Relaxed surfaces of Ta5Al3C (P63/mcm)

Miller indices refer to the conventional cell with roughly a = 7.8 Å, c = 5.4 Å. A slab's termination, or an adsorbate's site, needn't be the most stable one. Unless it was free, the lattice is the bulk crystal's, which may come from another functional.

A (10-10) slab with H added as an adsorbate (Al12C4HTa20), relaxed in RPBE with the first 24 atoms held:
37
Lattice="5.3711 0 0 0 7.8393 0 0 0 27.2382" pbc="T T F"
Al 4.028 1.524 6.119
Al 1.343 6.316 6.119
Ta 0 3.92 6.713
Ta 2.686 3.92 6.713
Ta 1.343 0.946 7.475
Ta 4.028 6.893 7.475
C 0 0 8.975
C 2.686 0 8.975
Ta 4.028 1.812 8.97
Al 1.343 3.217 8.966
Al 4.028 4.623 8.966
Ta 1.343 6.027 8.97
Ta 1.343 0.903 10.545
Ta 4.028 6.936 10.545
Ta 0 3.92 11.231
Ta 2.686 3.92 11.231
Al 4.028 1.603 11.749
Al 1.343 6.236 11.749
Al 1.343 2.317 12.989
Al 4.028 5.523 12.989
Ta 0 0 13.507
Ta 2.686 0 13.507
Ta 4.028 3.017 14.193
Ta 1.343 4.823 14.193
Ta 1.343 2.113 15.732
Al 4.028 0.679 15.802
C 2.693 3.914 15.751
C 5.364 3.914 15.751
Ta 4.028 5.733 15.764
Al 1.343 7.145 15.793
Ta 1.343 4.835 17.238
Ta 4.028 2.943 17.27
Ta 0.027 7.82 18.095
Ta 2.658 7.82 18.095
Al 1.343 2.422 18.568
Al 4.028 5.419 18.579
H 1.343 7.54 19.506

A (10-10) slab with H added as an adsorbate (Al12C4HTa20), relaxed in RPBE with the first 24 atoms held:
37
Lattice="5.3711 0 0 0 7.8393 0 0 0 27.2382" pbc="T T F"
Al 4.028 1.524 6.119
Al 1.343 6.316 6.119
Ta 0 3.92 6.713
Ta 2.686 3.92 6.713
Ta 1.343 0.946 7.475
Ta 4.028 6.893 7.475
C 0 0 8.975
C 2.686 0 8.975
Ta 4.028 1.812 8.97
Al 1.343 3.217 8.966
Al 4.028 4.623 8.966
Ta 1.343 6.027 8.97
Ta 1.343 0.903 10.545
Ta 4.028 6.936 10.545
Ta 0 3.92 11.231
Ta 2.686 3.92 11.231
Al 4.028 1.603 11.749
Al 1.343 6.236 11.749
Al 1.343 2.317 12.989
Al 4.028 5.523 12.989
Ta 0 0 13.507
Ta 2.686 0 13.507
Ta 4.028 3.017 14.193
Ta 1.343 4.823 14.193
Al 4.028 0.702 15.771
Ta 1.343 2.108 15.768
C 2.688 3.915 15.768
C 5.369 3.914 15.768
Ta 4.028 5.73 15.782
Al 1.343 7.135 15.753
Ta 4.029 2.946 17.272
Ta 1.343 4.864 17.267
Ta 0.002 7.817 18.006
Ta 2.683 7.816 18.006
Al 1.343 2.364 18.608
Al 4.028 5.425 18.607
H 1.343 6.442 18.714

A (10-10) slab with H added as an adsorbate (Al12C4HTa20), relaxed in RPBE with the first 24 atoms held:
37
Lattice="5.3711 0 0 0 7.8393 0 0 0 27.2382" pbc="T T F"
Al 4.028 1.524 6.119
Al 1.343 6.316 6.119
Ta 0 3.92 6.713
Ta 2.686 3.92 6.713
Ta 1.343 0.946 7.475
Ta 4.028 6.893 7.475
C 0 0 8.975
C 2.686 0 8.975
Ta 4.028 1.812 8.97
Al 1.343 3.217 8.966
Al 4.028 4.623 8.966
Ta 1.343 6.027 8.97
Ta 1.343 0.903 10.545
Ta 4.028 6.936 10.545
Ta 0 3.92 11.231
Ta 2.686 3.92 11.231
Al 4.028 1.603 11.749
Al 1.343 6.236 11.749
Al 1.343 2.317 12.989
Al 4.028 5.523 12.989
Ta 0 0 13.507
Ta 2.686 0 13.507
Ta 4.028 3.017 14.193
Ta 1.343 4.823 14.193
Ta 1.365 2.121 15.734
C 0 3.92 15.743
C 2.686 3.92 15.746
Ta 4.006 5.718 15.734
Al 4.035 0.69 15.796
Al 1.336 7.15 15.796
Ta 4.024 2.972 17.251
Ta 1.347 4.867 17.251
Ta 0 0 18.139
Ta 2.686 0 18.071
Al 1.347 2.419 18.57
Al 4.025 5.421 18.57
H 0 0 19.95

A (10-10) slab with OH added as an adsorbate (Al12C4HOTa20), relaxed in RPBE with the first 24 atoms held:
38
Lattice="5.3711 0 0 0 7.8393 0 0 0 27.2382" pbc="T T F"
Al 4.028 1.524 6.119
Al 1.343 6.316 6.119
Ta 0 3.92 6.713
Ta 2.686 3.92 6.713
Ta 1.343 0.946 7.475
Ta 4.028 6.893 7.475
C 0 0 8.975
C 2.686 0 8.975
Ta 4.028 1.812 8.97
Al 1.343 3.217 8.966
Al 4.028 4.623 8.966
Ta 1.343 6.027 8.97
Ta 1.343 0.903 10.545
Ta 4.028 6.936 10.545
Ta 0 3.92 11.231
Ta 2.686 3.92 11.231
Al 4.028 1.603 11.749
Al 1.343 6.236 11.749
Al 1.343 2.317 12.989
Al 4.028 5.523 12.989
Ta 0 0 13.507
Ta 2.686 0 13.507
Ta 4.028 3.017 14.193
Ta 1.343 4.823 14.193
Ta 1.342 2.107 15.747
C 0.009 3.928 15.739
C 2.677 3.926 15.738
Ta 4.028 5.729 15.714
Al 4.029 0.688 15.817
Al 1.341 7.17 15.83
Ta 4.028 3.015 17.223
Ta 1.343 4.899 17.26
Ta 2.709 0.034 18.166
Ta 5.345 0.035 18.167
Al 4.03 5.396 18.509
Al 1.344 2.454 18.565
O 4.023 0.327 19.878
H 4.029 1.226 20.242

A (10-10) slab with OH added as an adsorbate (Al12C4HOTa20), relaxed in RPBE with the first 24 atoms held:
38
Lattice="5.3711 0 0 0 7.8393 0 0 0 27.2382" pbc="T T F"
Al 4.028 1.524 6.119
Al 1.343 6.316 6.119
Ta 0 3.92 6.713
Ta 2.686 3.92 6.713
Ta 1.343 0.946 7.475
Ta 4.028 6.893 7.475
C 0 0 8.975
C 2.686 0 8.975
Ta 4.028 1.812 8.97
Al 1.343 3.217 8.966
Al 4.028 4.623 8.966
Ta 1.343 6.027 8.97
Ta 1.343 0.903 10.545
Ta 4.028 6.936 10.545
Ta 0 3.92 11.231
Ta 2.686 3.92 11.231
Al 4.028 1.603 11.749
Al 1.343 6.236 11.749
Al 1.343 2.317 12.989
Al 4.028 5.523 12.989
Ta 0 0 13.507
Ta 2.686 0 13.507
Ta 4.028 3.017 14.193
Ta 1.343 4.823 14.193
Al 4.028 0.705 15.765
Ta 1.343 2.105 15.809
C 0.004 3.933 15.759
C 2.681 3.933 15.759
Ta 4.028 5.744 15.751
Al 1.343 7.13 15.764
Ta 4.028 3.013 17.24
Ta 1.343 4.897 17.288
Ta 0.02 0.022 18.009
Ta 2.666 0.022 18.009
Al 1.343 2.471 18.611
Al 4.028 5.489 18.57
O 4.028 1.513 19.042
H 4.028 1.765 19.982

A (10-10) slab with OH added as an adsorbate (Al12C4HOTa20), relaxed in RPBE with the first 24 atoms held:
38
Lattice="5.3711 0 0 0 7.8393 0 0 0 27.2382" pbc="T T F"
Al 4.028 1.524 6.119
Al 1.343 6.316 6.119
Ta 0 3.92 6.713
Ta 2.686 3.92 6.713
Ta 1.343 0.946 7.475
Ta 4.028 6.893 7.475
C 0 0 8.975
C 2.686 0 8.975
Ta 4.028 1.812 8.97
Al 1.343 3.217 8.966
Al 4.028 4.623 8.966
Ta 1.343 6.027 8.97
Ta 1.343 0.903 10.545
Ta 4.028 6.936 10.545
Ta 0 3.92 11.231
Ta 2.686 3.92 11.231
Al 4.028 1.603 11.749
Al 1.343 6.236 11.749
Al 1.343 2.317 12.989
Al 4.028 5.523 12.989
Ta 0 0 13.507
Ta 2.686 0 13.507
Ta 4.028 3.017 14.193
Ta 1.343 4.823 14.193
Al 4.028 0.696 15.764
Ta 1.343 2.098 15.803
C 0.002 3.928 15.755
C 2.685 3.928 15.753
Ta 4.029 5.752 15.771
Al 1.342 7.142 15.768
Ta 4.031 2.967 17.245
Ta 1.347 4.893 17.262
Ta 2.705 7.82 18.013
Ta 5.349 7.822 18.013
Al 1.333 2.506 18.589
Al 4.029 5.452 18.599
O 1.348 0.866 19.637
H 1.353 0.676 20.591

A (10-10) slab with OH added as an adsorbate (Al12C4HOTa20), relaxed in RPBE with the first 24 atoms held:
38
Lattice="5.3711 0 0 0 7.8393 0 0 0 27.2382" pbc="T T F"
Al 4.028 1.524 6.119
Al 1.343 6.316 6.119
Ta 0 3.92 6.713
Ta 2.686 3.92 6.713
Ta 1.343 0.946 7.475
Ta 4.028 6.893 7.475
C 0 0 8.975
C 2.686 0 8.975
Ta 4.028 1.812 8.97
Al 1.343 3.217 8.966
Al 4.028 4.623 8.966
Ta 1.343 6.027 8.97
Ta 1.343 0.903 10.545
Ta 4.028 6.936 10.545
Ta 0 3.92 11.231
Ta 2.686 3.92 11.231
Al 4.028 1.603 11.749
Al 1.343 6.236 11.749
Al 1.343 2.317 12.989
Al 4.028 5.523 12.989
Ta 0 0 13.507
Ta 2.686 0 13.507
Ta 4.028 3.017 14.193
Ta 1.343 4.823 14.193
Ta 1.369 2.119 15.738
C 0.001 3.92 15.738
C 2.684 3.921 15.744
Ta 4.004 5.719 15.73
Al 4.065 0.685 15.818
Al 1.307 7.156 15.818
Ta 4.03 2.986 17.246
Ta 1.337 4.866 17.249
Ta 2.682 0.014 18.05
Ta 5.369 0.007 18.33
Al 1.427 2.454 18.55
Al 3.933 5.399 18.542
O 5.225 7.809 20.284
H 0.351 0.573 20.857

A (10-10) slab with H added as an adsorbate (Al24C8HTa40), relaxed in r2SCAN with the first 36 atoms held:
73
Lattice="5.3148 7.7624 0 -5.3148 7.7624 0 0 0 27.1162" pbc="T T F"
Al -3.986 6.254 6.121
Al 1.329 6.254 6.121
Al -1.329 9.271 6.121
Al 3.986 9.271 6.121
Ta -2.657 3.881 6.711
Ta 0 3.881 6.711
Ta 2.657 3.881 6.711
Ta 0 11.644 6.711
Ta -1.329 6.819 7.456
Ta 3.986 6.819 7.456
Ta -3.986 8.706 7.456
Ta 1.329 8.706 7.456
C 0 0 8.945
Al 1.329 3.183 8.941
Al -1.329 4.58 8.941
Ta -3.986 5.957 8.941
Ta 1.329 5.957 8.941
C -2.657 7.762 8.945
C 0 7.762 8.945
C 2.657 7.762 8.945
Ta -1.329 9.568 8.941
Ta 3.986 9.568 8.941
Al 1.329 10.945 8.941
Al -1.329 12.342 8.941
Ta -1.329 6.866 10.511
Ta 3.986 6.866 10.511
Ta -3.986 8.659 10.511
Ta 1.329 8.659 10.511
Ta -2.657 3.881 11.183
Ta 0 3.881 11.183
Ta 2.657 3.881 11.183
Ta 0 11.644 11.183
Al -3.986 6.175 11.693
Al 1.329 6.175 11.693
Al -1.329 9.35 11.693
Al 3.986 9.35 11.693
Al 1.329 2.296 12.922
Al -1.327 5.468 12.926
Al 1.329 10.059 12.932
Al -1.33 13.23 12.926
Ta -0.003 0.002 13.428
Ta -2.655 7.765 13.428
Ta 0.002 7.762 13.432
Ta 2.655 7.762 13.432
Ta -1.326 2.979 14.109
Ta 1.329 4.783 14.11
Ta -1.331 10.742 14.109
Ta 1.329 12.543 14.115
Ta 1.329 2.061 15.667
C -2.655 3.888 15.691
C -0.002 3.87 15.665
Ta -1.337 5.684 15.679
Al -3.986 7.07 15.652
Al 1.329 7.067 15.684
Al -1.316 8.458 15.673
Al 3.973 8.458 15.673
Ta 1.329 9.858 15.699
C -2.655 11.633 15.665
C -0.002 11.65 15.691
Ta -1.32 13.446 15.679
Ta 1.329 4.792 17.146
Ta -1.322 2.924 17.168
Ta -1.335 10.686 17.168
Ta 1.329 12.624 17.176
Ta -2.645 7.73 17.881
Ta 0.015 7.815 17.917
Ta 2.643 7.815 17.917
Ta -0.012 15.493 17.881
Al 1.329 2.326 18.483
Al -1.212 5.396 18.479
Al 1.329 10.185 18.519
Al -1.445 13.159 18.479
H -3.986 6.401 18.61

A (10-10) slab with H added as an adsorbate (Al24C8HTa40), relaxed in r2SCAN with the first 36 atoms held:
73
Lattice="5.3148 7.7624 0 -5.3148 7.7624 0 0 0 27.1162" pbc="T T F"
Al -3.986 6.254 6.121
Al 1.329 6.254 6.121
Al -1.329 9.271 6.121
Al 3.986 9.271 6.121
Ta -2.657 3.881 6.711
Ta 0 3.881 6.711
Ta 2.657 3.881 6.711
Ta 0 11.644 6.711
Ta -1.329 6.819 7.456
Ta 3.986 6.819 7.456
Ta -3.986 8.706 7.456
Ta 1.329 8.706 7.456
C 0 0 8.945
Al 1.329 3.183 8.941
Al -1.329 4.58 8.941
Ta -3.986 5.957 8.941
Ta 1.329 5.957 8.941
C -2.657 7.762 8.945
C 0 7.762 8.945
C 2.657 7.762 8.945
Ta -1.329 9.568 8.941
Ta 3.986 9.568 8.941
Al 1.329 10.945 8.941
Al -1.329 12.342 8.941
Ta -1.329 6.866 10.511
Ta 3.986 6.866 10.511
Ta -3.986 8.659 10.511
Ta 1.329 8.659 10.511
Ta -2.657 3.881 11.183
Ta 0 3.881 11.183
Ta 2.657 3.881 11.183
Ta 0 11.644 11.183
Al -3.986 6.175 11.693
Al 1.329 6.175 11.693
Al -1.329 9.35 11.693
Al 3.986 9.35 11.693
Al 1.329 2.292 12.918
Al -1.327 5.466 12.927
Al 1.329 10.061 12.924
Al -1.331 13.229 12.927
Ta -2.658 7.759 13.446
Ta 0.001 7.766 13.434
Ta 2.657 7.766 13.434
Ta 0 15.521 13.446
Ta -1.334 2.964 14.11
Ta 1.329 4.784 14.106
Ta -1.323 10.726 14.11
Ta 1.329 12.559 14.104
Ta 1.329 2.086 15.641
C -0.001 3.882 15.661
C 2.658 3.882 15.661
Ta -1.329 5.677 15.677
Al -3.986 7.069 15.703
Al 1.329 7.071 15.68
Al -1.323 8.438 15.702
Al 3.98 8.438 15.702
Ta 1.329 9.837 15.671
C -0.006 11.63 15.666
C 2.663 11.63 15.666
Ta -1.328 13.44 15.677
Ta 1.329 12.543 17.134
Ta -1.299 2.916 17.164
Ta 1.329 4.829 17.16
Ta -1.358 10.679 17.164
Ta 0.003 7.731 17.928
Ta 2.654 7.731 17.928
Ta -5.292 7.74 17.972
Ta -2.681 7.74 17.972
Al 1.329 2.402 18.448
Al -1.3 5.365 18.482
Al 1.329 10.11 18.483
Al -1.357 13.127 18.482
H -3.986 7.487 19.371

A (10-10) slab with H added as an adsorbate (Al24C8HTa40), relaxed in r2SCAN with the first 36 atoms held:
73
Lattice="5.3148 7.7624 0 -5.3148 7.7624 0 0 0 27.1162" pbc="T T F"
Al -3.986 6.254 6.121
Al 1.329 6.254 6.121
Al -1.329 9.271 6.121
Al 3.986 9.271 6.121
Ta -2.657 3.881 6.711
Ta 0 3.881 6.711
Ta 2.657 3.881 6.711
Ta 0 11.644 6.711
Ta -1.329 6.819 7.456
Ta 3.986 6.819 7.456
Ta -3.986 8.706 7.456
Ta 1.329 8.706 7.456
C 0 0 8.945
Al 1.329 3.183 8.941
Al -1.329 4.58 8.941
Ta -3.986 5.957 8.941
Ta 1.329 5.957 8.941
C -2.657 7.762 8.945
C 0 7.762 8.945
C 2.657 7.762 8.945
Ta -1.329 9.568 8.941
Ta 3.986 9.568 8.941
Al 1.329 10.945 8.941
Al -1.329 12.342 8.941
Ta -1.329 6.866 10.511
Ta 3.986 6.866 10.511
Ta -3.986 8.659 10.511
Ta 1.329 8.659 10.511
Ta -2.657 3.881 11.183
Ta 0 3.881 11.183
Ta 2.657 3.881 11.183
Ta 0 11.644 11.183
Al -3.986 6.175 11.693
Al 1.329 6.175 11.693
Al -1.329 9.35 11.693
Al 3.986 9.35 11.693
Al 1.328 2.293 12.92
Al -1.328 5.463 12.925
Al 1.328 10.061 12.925
Al -1.328 13.232 12.92
Ta -2.656 7.756 13.436
Ta 0 7.762 13.433
Ta 2.656 7.769 13.436
Ta 0 0 13.462
Ta -1.332 2.963 14.115
Ta 1.321 4.794 14.102
Ta -1.321 10.73 14.102
Ta 1.332 12.562 14.115
Ta 1.341 2.108 15.647
Ta -1.341 13.416 15.647
C -2.657 3.881 15.667
C -0.001 3.896 15.663
C 2.657 3.881 15.655
Ta -1.337 5.692 15.675
Al -3.984 7.083 15.712
Al 1.329 7.073 15.682
Al 3.984 8.442 15.712
Al -1.329 8.452 15.682
Ta 1.337 9.833 15.675
C 0.001 11.629 15.663
Ta -1.325 2.946 17.151
Ta 1.339 4.836 17.16
Ta -1.339 10.689 17.16
Ta 1.325 12.579 17.151
Ta -2.642 7.756 17.94
Ta 0 7.762 17.914
Ta 2.642 7.769 17.94
Ta 0 0 18.02
Al 1.342 2.394 18.448
Al -1.342 13.131 18.448
Al -1.322 5.381 18.497
Al 1.322 10.144 18.497
H 0 0 19.815

A (10-10) slab with OH added as an adsorbate (Al24C8HOTa40), relaxed in r2SCAN with the first 36 atoms held:
74
Lattice="5.3148 7.7624 0 -5.3148 7.7624 0 0 0 27.1162" pbc="T T F"
Al -3.986 6.254 6.121
Al 1.329 6.254 6.121
Al -1.329 9.271 6.121
Al 3.986 9.271 6.121
Ta -2.657 3.881 6.711
Ta 0 3.881 6.711
Ta 2.657 3.881 6.711
Ta 0 11.644 6.711
Ta -1.329 6.819 7.456
Ta 3.986 6.819 7.456
Ta -3.986 8.706 7.456
Ta 1.329 8.706 7.456
C 0 0 8.945
Al 1.329 3.183 8.941
Al -1.329 4.58 8.941
Ta -3.986 5.957 8.941
Ta 1.329 5.957 8.941
C -2.657 7.762 8.945
C 0 7.762 8.945
C 2.657 7.762 8.945
Ta -1.329 9.568 8.941
Ta 3.986 9.568 8.941
Al 1.329 10.945 8.941
Al -1.329 12.342 8.941
Ta -1.329 6.866 10.511
Ta 3.986 6.866 10.511
Ta -3.986 8.659 10.511
Ta 1.329 8.659 10.511
Ta -2.657 3.881 11.183
Ta 0 3.881 11.183
Ta 2.657 3.881 11.183
Ta 0 11.644 11.183
Al -3.986 6.175 11.693
Al 1.329 6.175 11.693
Al -1.329 9.35 11.693
Al 3.986 9.35 11.693
Al 1.327 2.295 12.928
Al -1.329 5.467 12.919
Al 1.33 10.058 12.928
Al -1.329 13.235 12.925
Ta -0.002 0.005 13.43
Ta -2.659 7.762 13.431
Ta 0.002 7.762 13.431
Ta 2.659 7.767 13.43
Ta -1.329 2.974 14.104
Ta 1.326 4.781 14.111
Ta -1.329 10.753 14.096
Ta 1.331 12.543 14.111
Ta 1.359 2.077 15.697
C -2.665 3.892 15.656
C 0.007 3.892 15.656
C 2.658 3.889 15.677
Ta -1.329 5.71 15.657
Al -4.007 7.064 15.668
Al 1.349 7.064 15.668
Al -1.329 8.466 15.657
Al 3.986 8.462 15.688
Ta 1.298 9.839 15.697
C -0.001 11.651 15.677
Ta -1.329 13.442 15.679
Ta -1.329 2.993 17.119
Ta 1.324 4.843 17.177
Ta -1.329 10.706 17.157
Ta 1.333 12.606 17.177
Ta 2.658 7.715 17.916
Ta -2.681 7.813 17.874
Ta 0.024 7.813 17.874
Ta 0 15.477 17.916
Al -1.329 5.458 18.441
Al 1.097 2.393 18.492
Al 1.56 10.155 18.492
Al -1.329 13.126 18.505
O -1.329 9.244 18.886
H -1.329 9.503 19.814

A (10-10) slab with OH added as an adsorbate (Al24C8HOTa40), relaxed in r2SCAN with the first 36 atoms held:
74
Lattice="5.3148 7.7624 0 -5.3148 7.7624 0 0 0 27.1162" pbc="T T F"
Al -3.986 6.254 6.121
Al 1.329 6.254 6.121
Al -1.329 9.271 6.121
Al 3.986 9.271 6.121
Ta -2.657 3.881 6.711
Ta 0 3.881 6.711
Ta 2.657 3.881 6.711
Ta 0 11.644 6.711
Ta -1.329 6.819 7.456
Ta 3.986 6.819 7.456
Ta -3.986 8.706 7.456
Ta 1.329 8.706 7.456
C 0 0 8.945
Al 1.329 3.183 8.941
Al -1.329 4.58 8.941
Ta -3.986 5.957 8.941
Ta 1.329 5.957 8.941
C -2.657 7.762 8.945
C 0 7.762 8.945
C 2.657 7.762 8.945
Ta -1.329 9.568 8.941
Ta 3.986 9.568 8.941
Al 1.329 10.945 8.941
Al -1.329 12.342 8.941
Ta -1.329 6.866 10.511
Ta 3.986 6.866 10.511
Ta -3.986 8.659 10.511
Ta 1.329 8.659 10.511
Ta -2.657 3.881 11.183
Ta 0 3.881 11.183
Ta 2.657 3.881 11.183
Ta 0 11.644 11.183
Al -3.986 6.175 11.693
Al 1.329 6.175 11.693
Al -1.329 9.35 11.693
Al 3.986 9.35 11.693
Al 1.329 2.295 12.929
Al -1.328 5.468 12.925
Al 1.329 10.06 12.926
Al -1.329 13.23 12.925
Ta 0.001 0.001 13.432
Ta -2.658 7.763 13.432
Ta -0.001 7.763 13.424
Ta 2.658 7.763 13.424
Ta -1.327 2.976 14.109
Ta 1.329 4.78 14.116
Ta -1.331 10.739 14.109
Ta 1.329 12.553 14.108
Ta 1.329 2.068 15.701
C -2.66 3.89 15.663
C 0.003 3.882 15.675
C 2.654 3.882 15.675
Ta -1.317 5.693 15.68
Al -3.986 7.072 15.681
Al 1.329 7.075 15.664
Al -1.316 8.453 15.671
Al 3.974 8.453 15.67
Ta 1.329 9.844 15.685
C 0.002 11.653 15.664
Ta -1.34 13.455 15.68
Ta -1.347 2.935 17.146
Ta -1.311 10.698 17.146
Ta 1.329 4.854 17.166
Ta 1.329 12.594 17.156
Ta -2.636 7.744 17.9
Ta 5.293 7.744 17.9
Ta 0.003 7.758 17.9
Ta 2.655 7.758 17.9
Al 1.327 2.48 18.457
Al -1.336 5.395 18.488
Al 1.328 10.134 18.506
Al -1.321 13.158 18.488
O -3.986 8.653 19.479
H -3.984 8.465 20.424

A (10-10) slab with OH added as an adsorbate (Al24C8HOTa40), relaxed in r2SCAN with the first 36 atoms held:
74
Lattice="5.3148 7.7624 0 -5.3148 7.7624 0 0 0 27.1162" pbc="T T F"
Al -3.986 6.254 6.121
Al 1.329 6.254 6.121
Al -1.329 9.271 6.121
Al 3.986 9.271 6.121
Ta -2.657 3.881 6.711
Ta 0 3.881 6.711
Ta 2.657 3.881 6.711
Ta 0 11.644 6.711
Ta -1.329 6.819 7.456
Ta 3.986 6.819 7.456
Ta -3.986 8.706 7.456
Ta 1.329 8.706 7.456
C 0 0 8.945
Al 1.329 3.183 8.941
Al -1.329 4.58 8.941
Ta -3.986 5.957 8.941
Ta 1.329 5.957 8.941
C -2.657 7.762 8.945
C 0 7.762 8.945
C 2.657 7.762 8.945
Ta -1.329 9.568 8.941
Ta 3.986 9.568 8.941
Al 1.329 10.945 8.941
Al -1.329 12.342 8.941
Ta -1.329 6.866 10.511
Ta 3.986 6.866 10.511
Ta -3.986 8.659 10.511
Ta 1.329 8.659 10.511
Ta -2.657 3.881 11.183
Ta 0 3.881 11.183
Ta 2.657 3.881 11.183
Ta 0 11.644 11.183
Al -3.986 6.175 11.693
Al 1.329 6.175 11.693
Al -1.329 9.35 11.693
Al 3.986 9.35 11.693
Al 1.329 2.295 12.924
Al -1.33 5.463 12.921
Al 1.327 10.057 12.924
Al -1.33 13.235 12.918
Ta -2.659 7.756 13.437
Ta -0.001 7.756 13.437
Ta -0.003 0.006 13.458
Ta 2.658 7.769 13.458
Ta -1.331 2.958 14.102
Ta 1.321 4.801 14.107
Ta -1.33 10.736 14.099
Ta 1.333 12.563 14.107
C 2.649 3.871 15.65
Ta -1.331 13.428 15.641
Ta 1.315 2.081 15.669
C -2.664 3.9 15.656
C 0.001 3.9 15.656
Ta -1.331 5.696 15.663
Al -3.993 7.087 15.714
Al 1.332 7.087 15.714
Al -1.331 8.448 15.676
Al 3.984 8.448 15.739
Ta 1.337 9.843 15.668
C 0.004 11.634 15.65
Ta -1.331 3.004 17.131
Ta -1.332 10.68 17.14
Ta 1.352 4.844 17.157
Ta 1.299 12.606 17.157
Ta -2.651 7.792 17.927
Ta -0.013 7.792 17.927
Ta 2.671 7.772 18.038
Ta 5.295 7.771 18.037
Al -1.332 13.064 18.4
Al 1.372 2.406 18.474
Al -1.332 5.419 18.482
Al 1.278 10.169 18.474
O 3.982 8.045 19.709
H 3.982 8.901 20.146
